Relaxed structures from a DFT study of Sn on B's site in free-standing monolayer h-BN

They can include metastable forms and reference structures, such as a clean host or a free molecule. Learned potentials proposed many of the starting structures, and made any amorphous part.

A slab (B80N81Sn, charge +2, net moment 3 μB), relaxed in r2SCAN+rVV10:
162
Lattice="22.4948 0 0 -11.2474 19.4811 0 0 0 16" pbc="T T F"
N -2.5 10.1 6.837
N 0 10.099 6.827
N 2.5 10.1 6.838
B -3.75 10.822 6.844
B -1.25 10.821 6.819
B 1.25 10.821 6.819
B 3.75 10.822 6.846
N -3.751 12.266 6.838
N -1.25 12.265 6.803
N 1.25 12.265 6.805
N 3.751 12.266 6.841
B -2.501 12.987 6.819
B 0 12.987 6.801
B 2.501 12.987 6.822
N -2.501 14.431 6.828
N 0 14.431 6.805
N 2.501 14.431 6.832
B -1.25 15.153 6.82
B 1.25 15.153 6.822
N -1.251 16.596 6.838
N 1.251 16.596 6.84
B 0 17.317 6.845
B 9.998 0.001 6.89
B 12.497 0.001 6.892
N 9.997 1.444 6.908
N 12.498 1.444 6.91
B 8.746 2.165 6.947
B 11.247 2.165 6.907
N 8.747 3.607 6.947
N 11.247 3.608 6.913
N 13.748 3.607 6.95
B 9.997 4.329 6.921
B 12.498 4.329 6.923
N 7.498 5.771 6.947
N 9.997 5.772 6.916
N 12.497 5.772 6.917
N 14.997 5.771 6.95
B 6.248 6.492 6.948
B 8.748 6.493 6.922
B 11.247 6.493 6.913
B 13.747 6.493 6.924
B 16.247 6.492 6.95
N -3.75 7.936 6.905
N -1.25 7.934 6.901
N 1.25 7.934 6.901
N 3.75 7.936 6.905
N 6.249 7.935 6.91
N 8.748 7.936 6.915
N 11.247 7.937 6.918
N 13.747 7.936 6.916
N 16.246 7.935 6.911
B -5 8.658 6.891
B -2.5 8.657 6.877
B 0 8.656 6.872
B 2.5 8.657 6.877
B 5 8.658 6.891
B 7.499 8.658 6.909
B 9.998 8.658 6.924
B 12.497 8.658 6.925
B 14.996 8.658 6.909
N -5 10.101 6.867
N 5 10.101 6.869
N 7.5 10.102 6.913
N 14.995 10.102 6.912
B -6.25 10.822 6.892
B 6.25 10.822 6.894
N -6.25 12.265 6.908
N 6.25 12.265 6.911
B -5 12.987 6.879
B 5 12.987 6.883
N -5.001 14.431 6.904
N 5.001 14.431 6.909
B -3.751 15.153 6.874
B 3.751 15.153 6.88
N -3.751 16.596 6.902
N 3.751 16.596 6.908
B -2.5 17.318 6.878
B 2.5 17.318 6.882
N -2.5 18.761 6.905
N 0 18.76 6.867
N 2.5 18.761 6.909
B 7.5 0.001 6.975
B 14.995 0.001 6.981
N 7.495 1.444 6.997
N 15 1.444 7.002
B 13.749 2.165 6.95
B 7.497 4.328 6.979
B 14.997 4.328 6.982
N -2.503 5.775 7.034
N 2.503 5.775 7.033
N 4.998 5.769 6.997
N 17.497 5.769 6.999
B -3.751 6.495 6.976
B -1.252 6.494 6.993
B 1.252 6.494 6.993
B 3.751 6.495 6.975
N 9.998 10.102 6.952
N 12.497 10.102 6.952
B 8.749 10.824 6.953
B 11.247 10.824 6.985
B 13.746 10.824 6.952
N 8.751 12.268 7.005
N 13.744 12.268 7.002
B -7.498 12.985 6.979
B 7.498 12.985 6.983
N -7.497 14.426 7.038
N 7.497 14.426 7.043
B -6.249 15.15 6.996
B 6.249 15.15 7.002
B -4.998 17.318 6.995
B 4.998 17.318 7.001
N -4.995 18.761 7.034
N 4.995 18.761 7.041
B 6.246 2.165 7.086
B 16.249 2.165 7.092
N 6.248 3.607 7.055
N 16.247 3.607 7.059
B 4.998 4.326 7.086
B 17.496 4.327 7.09
N 0 5.772 7.06
N 11.247 12.266 7.062
B 10 12.989 7.095
B 12.495 12.989 7.093
N -6.248 16.594 7.063
N 6.248 16.594 7.069
B 5.013 0.001 7.188
B 17.481 0.001 7.194
N 4.998 1.445 7.223
N 17.497 1.445 7.228
N 3.75 3.606 7.222
N 18.744 3.606 7.225
B -2.508 4.341 7.188
B 0 4.342 7.247
B 2.508 4.341 7.186
N 10 14.43 7.231
N 12.495 14.43 7.229
B -8.742 15.138 7.192
B 8.742 15.138 7.196
N -1.263 3.633 7.334
N 1.263 3.633 7.333
N -8.732 16.571 7.338
N 8.732 16.571 7.341
B -7.487 17.31 7.25
B 7.487 17.31 7.256
N -7.469 18.758 7.335
N 7.47 18.758 7.34
B 3.749 2.164 7.369
B 18.746 2.164 7.373
B 11.248 15.152 7.376
N 2.512 1.45 7.667
N 19.983 1.45 7.671
B -1.268 2.236 7.703
B 1.268 2.236 7.701
N 11.248 16.581 7.673
B -9.945 17.265 7.705
B 9.946 17.265 7.707
B -8.677 19.462 7.703
B 8.677 19.462 7.706
N 0 1.68 8.076
N -9.792 18.642 8.078
N 9.794 18.642 8.079
Sn 0.001 0.001 9.199

A slab (B80N81Sn, charge +1, net moment 2 μB), relaxed in r2SCAN+rVV10:
162
Lattice="22.4948 0 0 -11.2474 19.4811 0 0 0 16" pbc="T T F"
N -2.5 10.1 6.844
N 0 10.099 6.832
N 2.5 10.099 6.844
B -1.25 10.821 6.822
B 1.25 10.821 6.822
N -3.751 12.266 6.844
N -1.251 12.265 6.804
N 1.25 12.265 6.803
N 3.751 12.266 6.843
B -2.501 12.987 6.822
B 0 12.987 6.799
B 2.501 12.987 6.821
N -2.502 14.431 6.831
N 0 14.431 6.803
N 2.501 14.431 6.829
B -1.251 15.153 6.822
B 1.25 15.153 6.821
N -1.251 16.596 6.844
N 1.25 16.596 6.842
B 9.998 0.001 6.91
B 12.497 0.001 6.909
N 9.996 1.444 6.936
N 12.498 1.444 6.934
B 11.247 2.165 6.937
N 11.247 3.608 6.949
N -3.75 7.936 6.922
N -1.25 7.934 6.915
N 1.25 7.934 6.915
N 3.75 7.936 6.924
N 6.249 7.935 6.936
N 8.748 7.936 6.949
N 13.747 7.936 6.947
N 16.246 7.935 6.935
B -5 8.657 6.909
B -2.5 8.657 6.89
B 0 8.656 6.883
B 2.5 8.657 6.89
B 5 8.657 6.911
B 7.499 8.658 6.937
B 14.996 8.658 6.936
N -5 10.1 6.881
N 5 10.1 6.882
N 7.5 10.102 6.935
N 14.995 10.102 6.934
B -6.25 10.822 6.909
B -3.75 10.822 6.853
B 3.75 10.822 6.853
B 6.249 10.822 6.909
N -6.25 12.265 6.922
N 6.25 12.265 6.92
B -5.001 12.987 6.889
B 5 12.987 6.887
N -5.001 14.431 6.914
N 5.001 14.431 6.911
B -3.751 15.153 6.883
B 3.751 15.153 6.88
N -3.751 16.596 6.914
N 3.751 16.596 6.911
B -2.5 17.318 6.89
B 0 17.317 6.852
B 2.5 17.318 6.887
N -2.5 18.761 6.923
N 0 18.761 6.881
N 2.499 18.761 6.92
B 7.5 0.001 6.999
B 14.994 0.001 6.995
N 7.495 1.444 7.027
N 15 1.444 7.023
B 8.746 2.165 6.979
B 13.749 2.165 6.977
N 8.747 3.607 6.984
N 13.748 3.607 6.982
B 7.497 4.328 7.017
B 9.997 4.329 6.96
B 12.497 4.329 6.958
B 14.997 4.328 7.014
N 4.998 5.769 7.028
N 7.498 5.771 6.984
N 9.997 5.772 6.956
N 12.497 5.772 6.955
N 14.997 5.771 6.982
N 17.496 5.769 7.025
B -3.751 6.495 6.997
B -1.251 6.494 7.011
B 1.251 6.494 7.012
B 3.751 6.495 7
B 6.248 6.492 6.98
B 8.748 6.493 6.96
B 11.247 6.493 6.952
B 13.747 6.493 6.958
B 16.247 6.492 6.977
N 11.247 7.937 6.955
B 9.998 8.658 6.958
B 12.497 8.658 6.958
N 9.998 10.102 6.981
N 12.496 10.102 6.981
B 8.749 10.824 6.977
B 11.247 10.823 7.013
B 13.745 10.824 6.977
N 8.75 12.268 7.023
N 13.744 12.268 7.024
B -7.498 12.985 6.997
B 7.498 12.985 6.995
B -6.249 15.15 7.01
B 6.249 15.15 7.007
B -4.998 17.318 7.011
B 4.998 17.318 7.007
B 6.246 2.165 7.12
B 16.249 2.165 7.116
N 6.248 3.607 7.092
N 16.246 3.607 7.088
B 4.998 4.327 7.12
B 17.496 4.326 7.117
N -2.503 5.775 7.054
N 0 5.773 7.079
N 2.503 5.775 7.056
N 11.247 12.266 7.087
B 9.999 12.989 7.115
B 12.495 12.989 7.116
N -7.497 14.426 7.053
N 7.497 14.426 7.05
N -6.248 16.594 7.077
N 6.247 16.594 7.073
N -4.995 18.761 7.055
N 4.994 18.761 7.051
B 5.013 0.001 7.211
B 17.481 0.001 7.206
N 17.496 1.445 7.248
N 18.744 3.606 7.249
B -2.508 4.341 7.21
B 2.508 4.341 7.212
N 9.999 14.429 7.248
N 12.495 14.429 7.249
B -8.742 15.139 7.209
B 8.741 15.139 7.206
N 4.998 1.445 7.252
N 3.751 3.606 7.253
B 0 4.342 7.268
N 8.731 16.57 7.35
B -7.487 17.31 7.266
B 7.487 17.31 7.262
N 7.469 18.757 7.35
B 3.749 2.164 7.399
B 18.746 2.164 7.395
N -1.263 3.634 7.354
N 1.263 3.634 7.355
B 11.247 15.152 7.395
N -8.732 16.57 7.353
N -7.469 18.757 7.354
N 2.512 1.45 7.697
N 19.983 1.45 7.695
B -1.268 2.238 7.728
B 1.268 2.238 7.729
N 11.247 16.58 7.694
B -9.944 17.264 7.727
B 9.943 17.264 7.726
B -8.676 19.46 7.728
B 8.675 19.46 7.726
N 0 1.685 8.104
N -9.788 18.638 8.103
N 9.787 18.637 8.101
Sn 22.493 -0.002 9.201

A slab (B80N81Sn, charge +1), relaxed in r2SCAN+rVV10:
162
Lattice="22.4948 0 0 -11.2474 19.4811 0 0 0 16" pbc="T T F"
N -1.25 12.265 6.842
N 1.251 12.265 6.842
B 0 12.987 6.838
N 0 14.431 6.842
B 9.999 0.002 6.947
B 12.496 0.002 6.947
B -5.001 8.658 6.947
B -2.501 8.658 6.936
B 0 8.658 6.935
B 2.501 8.658 6.935
B 5.001 8.658 6.946
N -5 10.1 6.918
N -2.5 10.1 6.884
N 0 10.099 6.874
N 2.501 10.1 6.884
N 5.001 10.1 6.917
B -6.249 10.821 6.947
B -3.75 10.822 6.891
B -1.25 10.822 6.862
B 1.251 10.822 6.862
B 3.751 10.822 6.89
B 6.25 10.821 6.946
N -3.751 12.266 6.884
N 3.751 12.266 6.884
B -4.999 12.986 6.936
B -2.5 12.987 6.863
B 2.501 12.987 6.862
B 5 12.986 6.935
N -2.501 14.431 6.875
N 2.501 14.431 6.874
B -3.749 15.152 6.935
B -1.25 15.153 6.863
B 1.25 15.153 6.863
B 3.749 15.152 6.935
N -1.25 16.596 6.885
N 1.251 16.596 6.885
B -2.498 17.318 6.936
B 0 17.318 6.891
B 2.499 17.318 6.936
N 0 18.761 6.918
B 7.505 0.002 7.048
B 14.99 0.002 7.049
N 9.997 1.444 6.967
N 12.498 1.444 6.968
B 8.748 2.166 7.013
B 11.248 2.166 6.965
B 13.747 2.166 7.014
N 8.748 3.608 7.012
N 11.248 3.608 6.972
N 13.748 3.608 7.013
B 7.5 4.33 7.049
B 9.998 4.33 6.982
B 12.497 4.33 6.983
B 14.995 4.33 7.05
N 7.499 5.771 7.012
N 9.998 5.772 6.975
N 12.497 5.772 6.976
N 14.997 5.771 7.013
B -3.754 6.498 7.049
B 3.755 6.498 7.048
B 6.25 6.493 7.012
B 8.749 6.494 6.982
B 11.248 6.494 6.971
B 13.746 6.493 6.983
B 16.245 6.493 7.014
N -3.751 7.937 6.966
N -1.25 7.935 6.971
N 1.251 7.935 6.971
N 3.751 7.937 6.965
N 6.25 7.935 6.966
N 8.749 7.936 6.971
N 11.248 7.937 6.975
N 13.747 7.936 6.972
N 16.246 7.935 6.968
B 7.5 8.657 6.964
B 9.998 8.658 6.982
B 12.497 8.658 6.982
B 14.996 8.657 6.965
N 7.5 10.101 6.966
N 9.999 10.102 7.012
N 12.497 10.102 7.012
N 14.995 10.101 6.967
B 8.75 10.822 7.012
B 11.248 10.821 7.049
B 13.746 10.822 7.013
N -6.249 12.264 6.966
N 6.25 12.264 6.965
B -7.496 12.98 7.048
B 7.497 12.98 7.048
N -5 14.43 6.971
N 5.001 14.43 6.97
N -3.75 16.596 6.971
N 3.75 16.596 6.971
N -2.498 18.761 6.966
N 2.499 18.761 6.966
N 7.497 1.445 7.072
N 14.999 1.445 7.073
N 6.249 3.608 7.136
N 16.246 3.608 7.137
N -2.504 5.779 7.122
N 2.505 5.779 7.122
N 5 5.77 7.071
N 17.496 5.77 7.073
B -1.253 6.499 7.082
B 1.253 6.499 7.082
N 8.751 12.267 7.071
N 11.248 12.265 7.136
N 13.745 12.267 7.072
N -7.495 14.422 7.122
N 7.495 14.422 7.122
B -6.245 15.146 7.082
B 6.246 15.146 7.081
B -4.992 17.316 7.081
B 4.993 17.316 7.082
N -4.99 18.761 7.122
N 4.991 18.76 7.122
B 6.251 2.167 7.171
B 16.244 2.167 7.172
B 5.003 4.33 7.171
B 17.493 4.33 7.172
N 0 5.778 7.164
B 9.999 12.984 7.171
B 12.496 12.984 7.171
N -6.243 16.592 7.163
N 6.244 16.592 7.163
B 5.026 0.002 7.289
B 17.469 0.002 7.29
N 5.001 1.445 7.319
N 17.494 1.445 7.32
N 3.752 3.608 7.319
N 18.743 3.608 7.32
B -2.514 4.352 7.29
B 2.515 4.352 7.289
N 9.999 14.427 7.319
N 12.497 14.427 7.319
B -8.736 15.128 7.289
B 8.736 15.128 7.289
B 0 4.355 7.371
B -7.475 17.303 7.37
B 7.476 17.303 7.37
B 3.759 2.17 7.47
B 18.737 2.17 7.471
N -1.267 3.647 7.462
N 1.267 3.647 7.462
B 11.248 15.141 7.47
N -8.722 16.56 7.461
N 8.723 16.56 7.461
N -7.455 18.755 7.461
N 7.456 18.755 7.462
N 2.516 1.452 7.789
N 19.98 1.452 7.79
B -1.286 2.261 7.83
B 1.286 2.261 7.83
N 11.248 16.576 7.789
B -9.932 17.237 7.83
B 9.932 17.237 7.83
B -8.646 19.464 7.83
B 8.646 19.464 7.83
N 0 1.71 8.188
N -9.766 18.626 8.188
N 9.767 18.626 8.188
Sn 0 0 9.162

A slab (B80N81Sn, net moment 1 μB), relaxed in r2SCAN+rVV10:
162
Lattice="22.4948 0 0 -11.2474 19.4811 0 0 0 16" pbc="T T F"
N -2.5 10.1 6.85
N 0 10.099 6.839
N 2.5 10.1 6.849
B -1.25 10.822 6.83
B 1.25 10.822 6.829
N -3.75 12.266 6.849
N -1.25 12.265 6.812
N 1.25 12.265 6.811
N 3.751 12.266 6.848
B -2.5 12.987 6.83
B 0 12.987 6.808
B 2.501 12.988 6.829
N -2.501 14.431 6.838
N 0 14.431 6.811
N 2.501 14.431 6.838
B -1.25 15.153 6.829
B 1.251 15.153 6.829
N -1.25 16.596 6.849
N 1.251 16.596 6.85
B 9.998 0.001 6.909
B 12.497 0.001 6.91
N 9.997 1.444 6.929
N 12.499 1.444 6.931
B 11.248 2.165 6.929
N 11.248 3.608 6.935
B 9.997 4.329 6.944
B 12.498 4.329 6.945
N 9.998 5.772 6.937
N 12.498 5.772 6.938
B 8.748 6.493 6.943
B 11.248 6.494 6.933
B 13.747 6.493 6.945
N -3.75 7.936 6.923
N -1.25 7.935 6.919
N 1.25 7.935 6.918
N 3.75 7.936 6.922
N 6.249 7.935 6.927
N 8.748 7.936 6.933
N 11.248 7.937 6.937
N 13.747 7.936 6.934
N 16.246 7.935 6.929
B -4.999 8.657 6.908
B -2.5 8.657 6.893
B 0 8.656 6.889
B 2.5 8.657 6.893
B 5 8.658 6.907
B 7.499 8.658 6.926
B 9.998 8.659 6.943
B 12.497 8.659 6.944
B 14.996 8.658 6.927
N -5 10.101 6.882
N 5 10.101 6.881
N 7.5 10.102 6.928
N 14.995 10.102 6.929
B -6.249 10.822 6.908
B -3.75 10.822 6.857
B 3.75 10.822 6.856
B 6.25 10.822 6.907
N -6.25 12.265 6.923
N 6.25 12.265 6.922
B -5 12.988 6.893
B 5.001 12.988 6.892
N -5.001 14.431 6.918
N 5.001 14.431 6.918
B -3.751 15.153 6.888
B 3.751 15.153 6.888
N -3.751 16.596 6.918
N 3.751 16.596 6.919
B -2.5 17.318 6.893
B 0 17.317 6.857
B 2.501 17.318 6.894
N -2.499 18.761 6.922
N 0 18.761 6.883
N 2.5 18.761 6.925
B 7.5 0.001 6.996
B 14.995 0.001 6.999
N 7.495 1.444 7.022
N 15 1.444 7.026
B 8.746 2.165 6.971
B 13.749 2.165 6.974
N 8.747 3.607 6.971
N 13.748 3.607 6.974
B 7.497 4.328 7.005
B 14.998 4.328 7.009
N 4.998 5.769 7.021
N 7.498 5.771 6.97
N 14.997 5.771 6.973
N 17.497 5.769 7.023
B -3.751 6.494 6.997
B -1.251 6.493 7.013
B 1.251 6.493 7.013
B 3.751 6.494 6.996
B 6.248 6.491 6.97
B 16.248 6.491 6.972
N 9.998 10.102 6.971
N 12.497 10.102 6.972
B 8.75 10.825 6.971
B 11.248 10.824 7.007
B 13.746 10.825 6.971
N 8.751 12.268 7.022
N 13.745 12.268 7.023
B -7.498 12.985 6.997
B 7.499 12.985 6.996
B -6.249 15.151 7.013
B 6.249 15.151 7.012
B -4.998 17.317 7.012
B 4.999 17.317 7.014
B 6.245 2.165 7.117
B 16.25 2.165 7.121
N 6.248 3.607 7.086
N 16.247 3.607 7.09
B 4.997 4.326 7.116
B 17.498 4.326 7.119
N -2.503 5.775 7.055
N 0 5.774 7.078
N 2.503 5.775 7.054
N 11.248 12.266 7.087
B 10 12.99 7.118
B 12.495 12.99 7.118
N -7.497 14.426 7.054
N 7.497 14.426 7.054
N -6.247 16.594 7.077
N 6.247 16.594 7.078
N -4.994 18.761 7.054
N 4.995 18.761 7.057
B 5.013 0.001 7.211
B 17.482 0.001 7.214
B -2.507 4.34 7.213
B 2.507 4.341 7.212
B -8.742 15.139 7.211
B 8.742 15.139 7.211
N 4.999 1.445 7.253
N 17.496 1.445 7.257
N 3.751 3.606 7.253
N 18.744 3.606 7.255
B 0 4.341 7.268
N 10 14.429 7.254
N 12.495 14.429 7.254
B -7.488 17.31 7.266
B 7.488 17.31 7.267
B 3.748 2.164 7.403
B 18.747 2.164 7.406
N -1.263 3.635 7.356
N 1.263 3.635 7.356
B 11.248 15.153 7.403
N -8.731 16.57 7.354
N 8.731 16.57 7.354
N -7.468 18.757 7.354
N 7.468 18.757 7.356
N 2.513 1.451 7.71
N 19.982 1.451 7.711
B -1.267 2.24 7.743
B 1.268 2.24 7.742
N 11.248 16.579 7.708
B -9.941 17.263 7.739
B 9.941 17.263 7.74
B -8.674 19.458 7.74
B 8.674 19.459 7.741
N 0 1.694 8.121
N -9.781 18.635 8.117
N 9.782 18.634 8.118
Sn 0.001 -0.001 9.192

A slab (B80N81Sn, charge -1), relaxed in r2SCAN+rVV10:
162
Lattice="22.4948 0 0 -11.2474 19.4811 0 0 0 16" pbc="T T F"
N -2.5 10.1 6.739
N 0 10.099 6.714
N 2.5 10.1 6.739
B -1.25 10.82 6.708
B 1.25 10.82 6.708
N -3.751 12.266 6.739
N -1.25 12.265 6.684
N 1.251 12.265 6.684
N 3.751 12.266 6.74
B -2.501 12.988 6.708
B 0 12.987 6.68
B 2.502 12.988 6.709
N -2.501 14.431 6.715
N 0 14.431 6.685
N 2.501 14.431 6.716
B -1.251 15.153 6.709
B 1.252 15.153 6.71
N -1.251 16.596 6.74
N 1.251 16.596 6.741
B 9.996 -0.001 6.843
B 12.499 -0.001 6.844
N -3.749 7.935 6.838
N -1.249 7.933 6.806
N 1.25 7.933 6.806
N 3.749 7.935 6.838
B -4.997 8.656 6.84
B -2.498 8.654 6.791
B 0 8.653 6.771
B 2.498 8.654 6.791
B 4.997 8.656 6.84
N -4.999 10.101 6.804
N 4.999 10.101 6.804
B -6.249 10.825 6.841
B -3.75 10.822 6.758
B 3.75 10.822 6.758
B 6.249 10.825 6.841
N -6.25 12.267 6.839
N 6.25 12.267 6.839
B -5.002 12.99 6.792
B 5.002 12.99 6.792
N -5.001 14.432 6.807
N 5.002 14.432 6.808
B -3.754 15.155 6.772
B 3.754 15.155 6.773
N -3.752 16.596 6.807
N 3.752 16.596 6.809
B -2.503 17.318 6.792
B 0 17.317 6.759
B 2.504 17.318 6.794
N -2.501 18.76 6.84
N 0 18.76 6.806
N 2.501 18.76 6.842
B 7.493 -0.001 6.92
B 15.002 -0.001 6.922
N 9.996 1.443 6.887
N 12.499 1.443 6.887
B 8.742 2.162 6.933
B 11.248 2.163 6.899
B 13.753 2.162 6.934
N 11.248 3.607 6.927
B 9.996 4.327 6.94
B 12.499 4.327 6.94
N 9.997 5.772 6.943
N 12.498 5.772 6.943
B -3.745 6.489 6.919
B -1.248 6.487 6.908
B 1.248 6.487 6.908
B 3.746 6.489 6.919
B 6.244 6.49 6.931
B 8.745 6.493 6.939
B 11.248 6.494 6.943
B 13.75 6.493 6.939
B 16.252 6.49 6.931
N 6.248 7.935 6.884
N 8.747 7.937 6.925
N 11.248 7.937 6.943
N 13.748 7.937 6.925
N 16.247 7.935 6.884
B 7.497 8.659 6.897
B 9.997 8.661 6.938
B 12.498 8.661 6.938
B 14.998 8.659 6.897
N 7.499 10.103 6.884
N 14.996 10.103 6.885
B 8.749 10.829 6.931
B 13.746 10.829 6.931
B -7.5 12.992 6.919
B 7.5 12.992 6.919
B -6.254 15.157 6.907
B 6.254 15.157 6.908
B -5.005 17.319 6.907
B 5.006 17.319 6.909
N 7.494 1.442 6.964
N 15.001 1.442 6.966
N 6.246 3.606 7.04
N 8.746 3.607 6.952
N 13.749 3.607 6.952
N 16.249 3.606 7.041
B 7.492 4.326 6.979
B 15.003 4.326 6.98
N -2.5 5.772 6.963
N 0 5.771 6.967
N 2.5 5.772 6.963
N 4.996 5.768 6.963
N 7.497 5.771 6.95
N 14.998 5.771 6.95
N 17.499 5.768 6.963
N 9.998 10.103 6.95
N 12.497 10.103 6.95
B 11.248 10.83 6.978
N 8.75 12.27 6.963
N 11.248 12.268 7.038
N 13.745 12.27 6.963
N -7.498 14.43 6.961
N 7.499 14.43 6.962
N -6.249 16.596 6.965
N 6.25 16.596 6.967
N -4.998 18.76 6.962
N 4.998 18.76 6.964
B 6.237 2.16 7.059
B 16.258 2.16 7.06
B -2.496 4.328 7.124
B 2.496 4.328 7.123
B 4.989 4.321 7.058
B 17.506 4.321 7.059
B 10 13 7.057
B 12.495 13 7.057
B -8.747 15.155 7.121
B 8.747 15.155 7.121
B -6.251 19.479 7.122
B 6.251 19.479 7.124
N 4.996 1.443 7.177
N 17.499 1.443 7.179
N -1.258 3.625 7.247
N 1.258 3.625 7.247
N 3.747 3.605 7.178
N 18.748 3.605 7.179
B 0 4.327 7.157
N 9.999 14.433 7.176
N 12.496 14.433 7.175
N -8.737 16.579 7.244
N 8.737 16.579 7.245
B -7.5 17.318 7.154
B 7.5 17.318 7.156
N -7.479 18.758 7.244
N 7.48 18.758 7.246
B 3.732 2.155 7.326
B 18.763 2.155 7.327
B 11.248 15.172 7.324
N 2.51 1.449 7.613
N 19.986 1.449 7.614
B -1.239 2.21 7.642
B 1.239 2.21 7.641
N 11.248 16.583 7.611
B -9.953 17.303 7.636
B 9.953 17.303 7.637
B -8.714 19.449 7.638
B 8.714 19.449 7.639
N 0 1.652 8.02
N -9.817 18.655 8.013
N 9.818 18.656 8.014
Sn -11.246 19.478 9.32

A slab (B80N81Sn, charge -1), relaxed in HSE06:
162
Lattice="22.4557 0 0 -11.2278 19.4472 0 0 0 16" pbc="T T F"
N -2.495 10.083 6.748
N 0 10.082 6.728
N 2.496 10.083 6.748
B -1.248 10.802 6.721
B 1.248 10.802 6.721
N -3.744 12.245 6.748
N -1.248 12.244 6.7
N 1.248 12.244 6.7
N 3.744 12.245 6.748
B -2.497 12.966 6.721
B 0 12.965 6.696
B 2.497 12.966 6.721
N -2.497 14.406 6.727
N 0 14.406 6.7
N 2.497 14.406 6.728
B -1.249 15.127 6.721
B 1.249 15.127 6.722
N -1.248 16.567 6.748
N 1.249 16.567 6.748
B 9.978 0 6.839
B 12.477 0 6.839
N -3.742 7.922 6.839
N -1.247 7.921 6.813
N 1.248 7.921 6.813
N 3.743 7.922 6.84
B -4.989 8.642 6.838
B -2.494 8.64 6.797
B 0 8.639 6.781
B 2.494 8.64 6.797
B 4.989 8.642 6.838
N -4.991 10.084 6.803
N 4.991 10.083 6.804
B -6.238 10.806 6.838
B -3.743 10.804 6.763
B 3.743 10.804 6.763
B 6.238 10.806 6.838
N -6.239 12.245 6.839
N 6.239 12.245 6.84
B -4.993 12.968 6.796
B 4.993 12.968 6.797
N -4.992 14.407 6.812
N 4.992 14.407 6.813
B -3.747 15.128 6.78
B 3.747 15.128 6.781
N -3.745 16.567 6.812
N 3.745 16.567 6.813
B -2.499 17.288 6.797
B 0 17.287 6.764
B 2.499 17.288 6.797
N -2.496 18.728 6.84
N 0 18.728 6.804
N 2.496 18.728 6.84
B 7.48 -0.001 6.917
B 14.975 -0.001 6.918
N 9.979 1.44 6.878
N 12.477 1.44 6.878
B 8.727 2.159 6.924
B 11.228 2.159 6.887
B 13.729 2.159 6.924
N 8.731 3.601 6.94
N 11.228 3.601 6.91
N 13.725 3.601 6.94
B 9.978 4.32 6.923
B 12.477 4.32 6.923
N 7.484 5.761 6.939
N 9.98 5.762 6.925
N 12.476 5.762 6.925
N 14.972 5.761 6.939
B -3.739 6.479 6.917
B -1.246 6.476 6.909
B 1.246 6.476 6.909
B 3.739 6.479 6.917
B 6.233 6.479 6.923
B 8.73 6.482 6.923
B 11.228 6.482 6.923
B 13.726 6.482 6.923
B 16.223 6.479 6.924
N 6.237 7.922 6.877
N 8.732 7.923 6.91
N 11.228 7.924 6.924
N 13.724 7.923 6.91
N 16.219 7.922 6.877
B 7.484 8.644 6.886
B 9.98 8.646 6.923
B 12.476 8.646 6.923
B 14.972 8.644 6.886
N 7.486 10.085 6.877
N 9.98 10.086 6.939
N 12.475 10.086 6.939
N 14.97 10.085 6.877
B 8.734 10.81 6.923
B 13.722 10.81 6.923
B -7.487 12.969 6.916
B 7.487 12.969 6.917
B -6.242 15.13 6.907
B 6.242 15.13 6.908
B -4.996 17.288 6.908
B 4.996 17.288 6.909
N 7.481 1.44 6.959
N 14.975 1.44 6.959
N 6.236 3.6 7.032
N 16.22 3.6 7.033
B 7.48 4.318 6.969
B 14.976 4.318 6.969
N -2.496 5.763 6.96
N 0 5.762 6.964
N 2.496 5.763 6.96
N 4.988 5.759 6.959
N 17.468 5.759 6.959
B 11.228 10.811 6.969
N 8.735 12.248 6.959
N 11.228 12.247 7.032
N 13.721 12.248 6.958
N -7.485 14.404 6.958
N 7.485 14.404 6.959
N -6.238 16.566 6.963
N 6.238 16.566 6.964
N -4.989 18.728 6.959
N 4.989 18.728 6.96
B 6.226 2.157 7.052
B 16.23 2.157 7.052
B -2.492 4.321 7.115
B 0 4.32 7.147
B 2.492 4.321 7.115
B 4.981 4.314 7.052
B 17.475 4.314 7.052
B 9.982 12.977 7.052
B 12.473 12.977 7.051
B -8.732 15.128 7.113
B 8.732 15.128 7.114
B -7.487 17.287 7.146
B 7.487 17.287 7.147
B -6.24 19.445 7.114
B 6.24 19.445 7.114
N 4.987 1.441 7.167
N 17.469 1.441 7.169
N -1.256 3.619 7.234
N 1.256 3.619 7.235
N 3.741 3.599 7.168
N 18.715 3.599 7.168
N 9.982 14.408 7.168
N 12.474 14.408 7.167
N -8.722 16.55 7.232
N 8.722 16.55 7.234
N -7.466 18.725 7.234
N 7.466 18.725 7.234
B 3.725 2.151 7.313
B 18.731 2.151 7.314
B 11.228 15.146 7.313
N 2.504 1.446 7.596
N 19.952 1.446 7.596
B -1.237 2.207 7.624
B 1.237 2.207 7.625
N 11.228 16.555 7.595
B -9.935 17.273 7.624
B 9.936 17.273 7.624
B -8.698 19.415 7.624
B 8.699 19.415 7.624
N 0 1.651 8.005
N -9.799 18.622 8.004
N 9.799 18.622 8.005
Sn 0 0 9.304
